Relaxed structures: amorphous Co64P20Al16

A learned potential made each cell by melting and quenching, and DFT then relaxed it at 0 K.

A cell of the glass, with its volume free (16 Al, 64 Co and 20 P atoms), relaxed in r2SCAN:
100
Lattice="10.4318 0 0 0 10.4318 0 0 0 10.4318" pbc="T T T"
Co 7.726 0.737 0.032
Co 5.624 9.536 0.014
Co 4.536 3.982 0.095
Co 6.697 6.775 0.068
Co 4.294 1.283 0.201
Co 2.712 6.212 0.234
P 0.202 4.256 0.272
P 8.824 7.418 0.273
Co 8.806 2.955 0.434
Al 1.286 8.464 0.664
Co 2.18 3.422 0.794
Co 1.884 1.019 0.938
Al 6.406 2.487 1.007
Co 8.859 5.315 1.037
P 4.739 6.494 1.001
Co 9.942 10.113 0.976
Al 7.713 9.298 1.524
Co 6.22 4.894 1.618
Co 1.138 5.607 1.924
Co 5.551 8.302 1.891
Al 3.656 10.05 1.932
Co 3.684 4.937 2.203
Co 9.741 7.83 2.16
Co 5.943 0.361 2.264
Co 8.413 1.398 2.328
Al 3.994 2.403 2.273
Co 3.143 7.535 2.344
P 0.175 1.18 2.362
Al 7.621 6.649 2.547
Co 10.331 3.387 2.576
Co 7.873 3.817 2.81
Co 1.341 9.642 2.87
P 1.932 4.024 3.157
Co 5.291 6.41 3.319
P 1.14 7.346 3.279
P 6.58 2.069 3.44
Co 1.924 1.784 3.54
Al 9.331 9.811 3.515
Co 5.475 3.93 3.673
Co 9.845 5.822 3.689
Co 7.121 8.589 3.869
Co 4.681 9.146 3.907
P 2.927 0.002 4.367
Co 4.786 1.244 4.527
Co 3.144 5.576 4.502
Co 7.476 0.496 4.641
Co 9.714 1.761 4.562
P 9.194 4.017 4.667
Co 7.386 5.411 4.675
Al 3.454 3.23 4.835
Co 2.458 8.217 4.771
Co 10.323 7.992 4.941
P 4.451 7.301 5.007
Co 0.985 4.001 5.146
Co 0.904 0.079 5.162
P 8.33 7.265 5.197
Co 7.298 2.977 5.27
P 6.063 9.582 5.608
Co 5.229 5.078 5.717
Al 1.446 6.273 6.088
Co 6.362 7.292 6.146
Al 9.239 9.694 6.109
Co 9.582 5.749 6.249
Co 3.863 9.777 6.208
P 8.411 1.483 6.436
Co 2.638 1.598 6.503
Co 9.526 3.294 6.697
Co 6.325 1.023 6.798
Al 5.031 2.935 6.818
Co 2.994 4.387 6.857
Co 3.612 7.064 6.902
Al 1.336 8.922 6.864
Al 7.473 4.68 7.054
Co 0.164 0.999 7.265
P 1.175 3.134 7.253
Co 8.577 7.781 7.351
Co 5.804 9.138 7.759
Co 8.337 0.063 8.093
Co 5.422 5.193 8.148
P 10.361 6.783 8.096
P 3.614 8.913 8.146
Co 4.183 0.639 8.281
P 6.614 7.17 8.322
Co 8.134 2.518 8.552
P 3.394 5.655 8.598
Co 9.396 4.697 8.73
Co 1.958 7.507 8.718
P 6.327 0.498 8.887
Al 3.09 2.749 8.916
Co 1.502 4.801 8.907
Co 10.245 9.029 8.917
Al 1.816 0.342 8.997
Co 5.736 2.591 9.07
Co 0.511 2.565 9.282
Co 4.609 7.342 9.286
Co 7.74 8.769 9.482
P 9.755 0.807 9.574
Al 7.128 4.5 9.806
Co 0.215 6.483 10.218
Co 3.275 9.302 10.196

A cell of the glass, with its volume free (16 Al, 64 Co and 20 P atoms), relaxed in r2SCAN:
100
Lattice="10.4038 0 0 0 10.4038 0 0 0 10.4038" pbc="T T T"
P 1.541 0.006 0.067
Co 5.975 6.67 0.123
Co 9.212 7.417 0.129
Al 6.026 9.686 0.319
Al 5.883 4.196 0.422
Co 1.163 6.05 0.419
Co 10.2 1.199 0.49
Co 0.138 3.808 0.455
Co 6.004 1.628 0.629
Co 2.414 8.458 0.681
P 3.934 2.574 0.756
Al 8.289 2.652 0.809
Co 8.135 5.157 0.77
Co 3.697 6.214 0.963
Al 8.709 9.748 1.178
P 0.44 7.87 1.34
Co 2.113 1.674 1.4
Co 7.314 7.786 1.664
Co 4.659 8.367 1.698
Al 4.345 0.577 2.118
P 0.277 2.497 2.237
Co 1.823 4.284 2.16
Co 0.714 9.922 2.186
Co 5.982 5.737 2.346
Co 5.197 3.134 2.447
Co 10.028 5.138 2.464
Co 6.576 10.095 2.641
Co 8.958 1.197 2.715
P 3.814 4.939 2.735
P 6.862 1.816 2.831
Co 7.52 3.944 2.84
Co 1.769 6.712 2.813
P 2.631 8.705 2.868
Co 9.559 7.764 3.009
P 8.11 6.098 3.068
Co 3.103 2.81 3.448
P 5.95 7.971 3.457
Co 4.208 6.798 3.719
Al 2.363 0.568 3.848
Co 4.335 9.43 3.923
P 9.33 9.781 3.893
Co 0.598 3.434 4.253
Co 5.098 4.403 4.446
Co 4.901 1.47 4.499
Co 7.543 8.778 4.541
Co 0.937 8.889 4.474
Co 0.142 1.035 4.665
Co 2.618 4.973 4.687
Al 0.464 6.012 4.694
Co 7.657 0.794 4.846
Co 8.737 4.796 4.786
Co 6.61 6.288 4.879
Co 6.899 3.1 5.014
P 9.096 2.645 5.146
Al 2.735 7.612 5.28
Co 9.002 7.207 5.462
P 5.779 10.221 5.63
Co 2.485 2.183 5.698
Co 5.206 8.156 5.781
P 4.562 2.991 6.04
Co 3.206 9.974 6.031
Co 9.507 9.6 6.111
Al 4.386 5.848 6.226
P 1.402 4.164 6.347
P 1.136 0.304 6.457
P 7.786 5.694 6.615
Co 0.255 2.39 6.796
Al 0.553 7.854 6.77
Co 6.181 1.64 6.875
Al 7.44 8.752 6.923
Co 8.21 3.504 6.978
Co 9.946 5.202 6.998
Co 2.068 6.085 7.144
Al 8.538 1.063 7.181
Co 5.912 4.25 7.224
Co 3.802 1.33 7.537
Co 3.245 3.906 7.539
Co 3.585 7.759 7.553
Co 6.061 6.939 7.721
Co 5.211 9.64 7.857
Co 8.935 7.129 8.046
Al 2.557 9.691 8.365
Co 0.195 0.2 8.456
Co 0.999 4.338 8.633
Al 9.631 2.604 8.944
Co 4.593 5.496 8.931
P 5.86 1.004 8.952
Al 1.936 2.119 9.041
Co 7.164 2.875 9.047
Al 7.349 5.322 8.957
P 9.228 9.058 9.042
Co 4.712 2.889 9.096
Co 0.878 7.911 9.081
P 2.631 6.458 9.29
Co 7.168 8.259 9.349
Co 8.023 0.5 9.511
P 9.773 5.528 9.572
Co 4.429 8.094 9.654
Co 3.805 0.455 10.069
Co 2.819 4.185 10.149

A cell of the glass, with its volume free (16 Al, 64 Co and 20 P atoms), relaxed in r2SCAN:
100
Lattice="10.4184 0 0 0 10.4184 0 0 0 10.4184" pbc="T T T"
Co 8.803 4.966 0.081
Co 0.893 0.993 0.287
Co 3.6 1.27 0.548
P 5.982 5.266 0.507
P 2.489 3.153 0.615
Co 2.11 7.246 0.578
Al 8.225 1.926 0.703
Co 4.976 7.243 0.736
Co 9.793 7.354 0.832
Co 3.367 9.386 0.817
Co 8.969 9.978 0.815
Al 3.517 5.374 0.948
Co 4.859 3.382 1.018
Al 0.836 9.239 1.297
Al 6.354 9.208 1.347
Co 1.155 5.015 1.442
Co 7.348 6.744 1.443
Al 5.75 1.356 1.924
Co 7.246 4.052 1.853
Co 9.809 3.22 2.07
Co 2.206 0.739 2.268
Co 9.974 0.905 2.402
Al 9.258 5.477 2.434
P 4.224 8.122 2.477
Co 5.386 5.6 2.662
Co 2.931 3.696 2.78
Al 8.777 8.393 2.828
Al 0.796 7.102 2.907
Co 7.467 0.033 3.145
Co 3.023 6.367 3.094
P 1.145 2.483 3.19
P 5.129 3.38 3.157
Co 4.709 10.108 3.196
Co 2.296 8.989 3.277
Al 7.926 2.42 3.44
Co 6.268 8.005 3.581
P 7.365 6.162 3.711
Co 0.723 4.664 3.76
Al 3.458 1.447 4.286
P 9.371 0.143 4.362
Co 1.192 0.584 4.439
Co 5.812 1.77 4.51
Co 6.534 4.306 4.48
Co 9.946 2.306 4.637
Co 0.188 8.812 4.621
Co 9.543 6.655 4.691
Co 4.014 8.194 4.693
P 2.687 5.177 4.822
P 6.173 9.957 4.861
Co 4.222 3.65 5.126
Co 4.881 6.075 5.13
Co 8.916 4.323 5.195
Co 8.149 8.77 5.314
Co 1.899 2.989 5.357
Co 1.861 7.272 5.405
P 2.273 9.494 5.579
Co 7.823 0.893 5.661
Co 7.326 6.377 5.907
Co 4.297 10.254 5.935
P 7.314 2.983 5.968
Co 0.84 5.063 6.094
Co 5.865 8.209 6.181
Co 10.152 0.257 6.539
Co 2.169 1.095 6.704
P 9.398 5.939 6.778
Al 9.928 2.672 6.915
Co 9.895 8.08 6.85
Al 4.467 2.07 6.972
Co 5.725 4.265 6.993
Co 3.273 5.199 6.977
Co 3.683 8.07 7.133
P 5.251 6.404 7.403
P 1.797 3.627 7.579
Co 1.506 9.159 7.583
Co 5.92 10.334 7.606
P 8.244 10.411 7.593
Co 7.919 4.623 7.655
Al 1.463 6.734 7.838
Co 7.594 8.33 7.836
Co 7.231 2.029 7.929
Co 10.343 4.601 8.34
Co 3.63 0.031 8.464
P 1.037 0.592 8.538
Co 9.232 6.766 8.817
Co 9.429 1.21 8.969
Co 2.571 2.176 9
Al 4.4 4.015 8.989
P 8.792 3.236 9.068
Co 3.821 6.574 9.099
Co 9.851 9.167 9.075
Co 6.644 6.353 9.168
Al 5.353 8.645 9.21
P 2.763 8.525 9.275
Co 2.16 4.791 9.429
Al 5.507 1.48 9.583
Co 7.336 10.235 9.634
Co 6.746 3.678 9.701
P 0.422 5.946 10.051
P 8 8.038 10.135
Co 0.311 3.195 10.313

A cell of the glass, with its volume free (16 Al, 64 Co and 20 P atoms), relaxed in r2SCAN:
100
Lattice="10.4114 0 0 0 10.4114 0 0 0 10.4114" pbc="T T T"
Co 5.643 9.138 0.041
P 0.919 0.381 0.222
Co 2.819 1.704 0.226
P 7.962 9.269 0.359
Co 0.154 4.631 0.631
Al 2.725 5.429 0.553
Co 7.292 7.212 0.577
Co 10.403 2.267 0.66
Co 0.062 8.872 0.82
P 5.088 7.168 1.06
Co 2.827 9.86 1.141
P 4.858 0.402 1.185
Co 8.378 3.329 1.216
Co 3.978 3.62 1.341
Al 6.32 4.779 1.352
Co 9.939 6.71 1.409
P 1.727 7.534 1.397
Co 9.233 0.362 1.54
Co 6.007 2.162 1.521
Co 6.816 10.147 2.009
Al 1.728 3.166 2.226
Co 1.065 0.692 2.465
Co 8.105 5.817 2.513
Co 4.387 5.578 2.558
P 9.943 4.656 2.731
Co 3.464 7.794 2.674
Co 8.704 8.446 2.672
Co 3.612 1.48 2.774
Co 1.648 5.686 2.762
Co 6.332 7.601 2.751
P 7.819 1.343 2.939
Co 9.753 2.467 3.196
Co 0.779 8.481 3.206
P 4.959 3.281 3.295
Co 7.153 3.348 3.345
P 2.667 9.794 3.338
Al 5.107 9.477 3.547
Co 9.643 0.128 3.986
Co 10.115 6.524 3.968
Co 5.847 1.34 4.134
Al 6.216 5.343 4.091
Co 3.108 4.001 4.229
P 3.328 6.285 4.33
Co 7.453 9.701 4.417
Co 1.811 1.833 4.456
Co 8.634 4.535 4.599
Al 7.804 7.182 4.631
Co 5.191 7.302 4.771
Al 0.542 3.876 4.919
Co 1.252 9.959 5.006
Co 3.681 0.059 5.107
Co 8.189 1.795 5.119
P 1.118 7.781 5.422
Co 9.505 8.571 5.469
Al 4.279 2.225 5.745
Al 6.658 3.422 5.788
Co 1.791 5.755 5.794
Co 10.39 1.557 5.933
P 6.374 0.544 6.067
Al 9.534 6.017 6.237
P 4.661 8.793 6.184
Co 7 5.667 6.415
P 3.006 4.022 6.477
Co 6.883 8.361 6.57
Co 8.962 3.651 6.784
Co 8.355 10.4 6.767
Al 2.204 0.874 6.862
Al 4.726 6.22 6.914
Co 2.567 8.856 6.874
Co 1.028 3.496 7.248
Co 0.306 9.878 7.203
Co 4.592 0.329 7.398
Co 0.501 7.465 7.542
Co 5.222 3.995 7.642
P 8.873 8.46 7.619
P 9.269 1.59 7.815
Co 7.047 1.989 7.77
Co 3.245 2.54 8.102
P 7.425 4.451 8.152
Co 2.884 5.135 8.323
Co 4.778 8.252 8.251
P 2.717 7.259 8.365
Al 6.72 10.008 8.526
Al 10.303 5.24 8.581
Al 6.907 6.979 8.595
Co 0.784 1.408 8.71
Co 1.551 9.284 9.168
Co 9.105 3.185 9.281
P 3.752 9.926 9.343
Co 9.354 10.073 9.257
Co 9.326 7.522 9.536
Co 5.127 1.293 9.582
Al 1.563 3.456 9.59
P 4.343 3.477 9.644
Co 6.554 3.376 9.815
Co 4.954 5.666 9.836
Co 1.17 6.789 9.841
Co 8.252 5.301 10.193
Co 7.633 1.291 10.314
Co 3.415 7.837 10.358
